Relaxed structures from a DFT study of CHOH adsorbed on Al-terminated Al3Ta(110)

They can include metastable forms and reference structures, such as a clean host or a free molecule. Learned potentials proposed many of the starting structures, and made any amorphous part.

A slab (Al66CH2OTa18), relaxed in rev-vdW-DF2 with the first 48 atoms held:
88
Lattice="10.8783 0 0 -2.7196 12.8247 0 0 0 25" pbc="T T F"
Al 1.36 2.138 6
Al 4.079 2.138 6
Al 6.799 2.138 6
Al 9.518 2.138 6
Al -1.36 6.412 6
Al 1.36 6.412 6
Al 4.079 6.412 6
Al 6.799 6.412 6
Al -1.36 10.687 6
Al 1.36 10.687 6
Al 4.079 10.687 6
Al 6.799 10.687 6
Al 0 0 7.36
Ta 2.72 0 7.36
Al 5.439 0 7.36
Ta 8.159 0 7.36
Ta 0 4.275 7.36
Al 2.72 4.275 7.36
Ta 5.439 4.275 7.36
Al 8.159 4.275 7.36
Al 0 8.55 7.36
Ta 2.72 8.55 7.36
Al 5.439 8.55 7.36
Ta 8.159 8.55 7.36
Al 1.36 2.138 8.72
Al 4.079 2.138 8.72
Al 6.799 2.138 8.72
Al 9.518 2.138 8.72
Al -1.36 6.412 8.72
Al 1.36 6.412 8.72
Al 4.079 6.412 8.72
Al 6.799 6.412 8.72
Al -1.36 10.687 8.72
Al 1.36 10.687 8.72
Al 4.079 10.687 8.72
Al 6.799 10.687 8.72
Ta 0 0 10.079
Al 2.72 0 10.079
Ta 5.439 0 10.079
Al 8.159 0 10.079
Al 0 4.275 10.079
Ta 2.72 4.275 10.079
Al 5.439 4.275 10.079
Ta 8.159 4.275 10.079
Ta 0 8.55 10.079
Al 2.72 8.55 10.079
Ta 5.439 8.55 10.079
Al 8.159 8.55 10.079
Al 1.362 2.141 11.424
Al 4.082 2.135 11.412
Al 6.802 2.138 11.41
Al 9.524 2.144 11.411
Al 1.345 6.405 11.43
Al 4.073 6.414 11.402
Al 6.8 6.418 11.399
Al -1.358 10.69 11.41
Al 1.361 10.691 11.409
Al 4.082 10.693 11.409
Al 6.798 10.692 11.406
Al 9.52 6.399 11.456
Ta 5.442 4.265 12.78
Ta 2.73 8.556 12.782
Ta 8.153 8.566 12.767
Ta 0.002 12.821 12.785
Ta 5.441 12.823 12.778
Ta 0.002 4.291 12.893
Al 2.737 4.279 12.996
Al 8.146 4.284 12.987
Al 0.008 8.543 12.978
Al 5.444 8.566 12.986
Al -2.717 12.814 12.989
Al 2.723 12.822 13
Al 6.802 2.133 14.05
Al 9.51 2.098 14.044
Al 4.131 6.431 14.024
Al 6.76 6.421 14.03
Al -1.355 10.688 14.05
Al 1.363 10.688 14.049
Al 4.082 10.687 14.047
Al 6.8 10.69 14.043
Al 1.362 2.109 14.069
Al 4.083 2.128 14.052
Al 1.487 6.476 14.09
Al 9.386 6.571 14.154
C -0.325 5.223 14.982
H -0.838 4.613 15.732
O 0.921 5.788 15.766
H 1.476 5.009 15.997

A slab (Al66CH2OTa18), relaxed in rev-vdW-DF2 with the first 48 atoms held:
88
Lattice="10.8783 0 0 -2.7196 12.8247 0 0 0 25" pbc="T T F"
Al 1.36 2.138 6
Al 4.079 2.138 6
Al 6.799 2.138 6
Al 9.518 2.138 6
Al -1.36 6.412 6
Al 1.36 6.412 6
Al 4.079 6.412 6
Al 6.799 6.412 6
Al -1.36 10.687 6
Al 1.36 10.687 6
Al 4.079 10.687 6
Al 6.799 10.687 6
Al 0 0 7.36
Ta 2.72 0 7.36
Al 5.439 0 7.36
Ta 8.159 0 7.36
Ta 0 4.275 7.36
Al 2.72 4.275 7.36
Ta 5.439 4.275 7.36
Al 8.159 4.275 7.36
Al 0 8.55 7.36
Ta 2.72 8.55 7.36
Al 5.439 8.55 7.36
Ta 8.159 8.55 7.36
Al 1.36 2.138 8.72
Al 4.079 2.138 8.72
Al 6.799 2.138 8.72
Al 9.518 2.138 8.72
Al -1.36 6.412 8.72
Al 1.36 6.412 8.72
Al 4.079 6.412 8.72
Al 6.799 6.412 8.72
Al -1.36 10.687 8.72
Al 1.36 10.687 8.72
Al 4.079 10.687 8.72
Al 6.799 10.687 8.72
Ta 0 0 10.079
Al 2.72 0 10.079
Ta 5.439 0 10.079
Al 8.159 0 10.079
Al 0 4.275 10.079
Ta 2.72 4.275 10.079
Al 5.439 4.275 10.079
Ta 8.159 4.275 10.079
Ta 0 8.55 10.079
Al 2.72 8.55 10.079
Ta 5.439 8.55 10.079
Al 8.159 8.55 10.079
Al 1.364 2.136 11.409
Al 4.086 2.146 11.413
Al 6.802 2.141 11.424
Al 9.523 2.133 11.412
Al 1.362 6.418 11.399
Al 6.784 6.41 11.421
Al 9.512 6.412 11.401
Al -1.356 10.693 11.408
Al 1.36 10.692 11.406
Al 4.082 10.69 11.41
Al 6.801 10.69 11.41
Al 4.082 6.4 11.454
Ta 2.726 0.001 12.778
Ta 0.006 4.26 12.775
Ta 2.715 8.567 12.769
Ta 8.171 8.551 12.784
Ta 5.444 12.819 12.786
Ta 5.452 4.307 12.902
Al 2.711 4.283 12.988
Al 8.186 4.262 13.004
Al 5.449 8.53 12.977
Al 0.007 8.566 12.985
Al -2.712 12.821 13
Al 2.726 12.818 12.991
Al 1.37 2.133 14.049
Al 4.079 2.105 14.047
Al -1.295 6.426 14.022
Al 1.314 6.416 14.029
Al -1.353 10.686 14.046
Al 1.364 10.691 14.042
Al 4.087 10.689 14.049
Al 6.807 10.684 14.048
Al 6.804 2.115 14.071
Al 9.527 2.124 14.053
Al 6.962 6.443 14.069
Al 3.916 6.547 14.144
C 5.12 5.274 15.01
H 4.721 4.57 15.745
O 6.398 5.869 15.761
H 6.093 6.532 16.41

A slab (Al66CH2OTa18), relaxed in rev-vdW-DF2 with the first 48 atoms held:
88
Lattice="10.8783 0 0 -2.7196 12.8247 0 0 0 25" pbc="T T F"
Al 1.36 2.138 6
Al 4.079 2.138 6
Al 6.799 2.138 6
Al 9.518 2.138 6
Al -1.36 6.412 6
Al 1.36 6.412 6
Al 4.079 6.412 6
Al 6.799 6.412 6
Al -1.36 10.687 6
Al 1.36 10.687 6
Al 4.079 10.687 6
Al 6.799 10.687 6
Al 0 0 7.36
Ta 2.72 0 7.36
Al 5.439 0 7.36
Ta 8.159 0 7.36
Ta 0 4.275 7.36
Al 2.72 4.275 7.36
Ta 5.439 4.275 7.36
Al 8.159 4.275 7.36
Al 0 8.55 7.36
Ta 2.72 8.55 7.36
Al 5.439 8.55 7.36
Ta 8.159 8.55 7.36
Al 1.36 2.138 8.72
Al 4.079 2.138 8.72
Al 6.799 2.138 8.72
Al 9.518 2.138 8.72
Al -1.36 6.412 8.72
Al 1.36 6.412 8.72
Al 4.079 6.412 8.72
Al 6.799 6.412 8.72
Al -1.36 10.687 8.72
Al 1.36 10.687 8.72
Al 4.079 10.687 8.72
Al 6.799 10.687 8.72
Ta 0 0 10.079
Al 2.72 0 10.079
Ta 5.439 0 10.079
Al 8.159 0 10.079
Al 0 4.275 10.079
Ta 2.72 4.275 10.079
Al 5.439 4.275 10.079
Ta 8.159 4.275 10.079
Ta 0 8.55 10.079
Al 2.72 8.55 10.079
Ta 5.439 8.55 10.079
Al 8.159 8.55 10.079
Al 4.076 2.134 11.409
Al 6.804 2.134 11.409
Al 1.359 6.407 11.41
Al 4.076 6.411 11.409
Al 6.799 6.414 11.412
Al 9.517 6.41 11.412
Al -1.357 10.688 11.411
Al 1.361 10.685 11.41
Al 4.076 10.687 11.41
Al 6.796 10.693 11.408
Al 1.352 2.139 11.475
Al 9.527 2.135 11.477
Ta -0.003 4.307 12.738
Ta 5.437 4.281 12.791
Ta 2.72 8.544 12.791
Ta 8.153 8.57 12.806
Ta 0.009 12.819 12.766
Ta 5.425 12.822 12.774
Al -0.001 0.011 12.912
Al 2.701 4.242 13.018
Al 8.169 4.263 13.018
Al 5.433 8.549 12.993
Al -0.001 8.554 13.001
Al 2.715 12.82 12.994
Al 6.77 2.115 14.048
Al 1.347 6.399 14.044
Al 4.073 6.405 14.044
Al 1.359 10.696 14.048
Al 4.07 10.694 14.046
Al 4.084 2.113 14.051
Al -1.357 6.407 14.05
Al 6.802 6.414 14.05
Al -1.347 10.715 14.061
Al 6.783 10.697 14.052
Al 1.364 2.116 14.227
Al 9.475 2.151 14.239
C -0.074 1.852 15.701
H 7.751 12.765 15.92
H 0.043 2.708 16.387
O -0.048 0.666 16.471
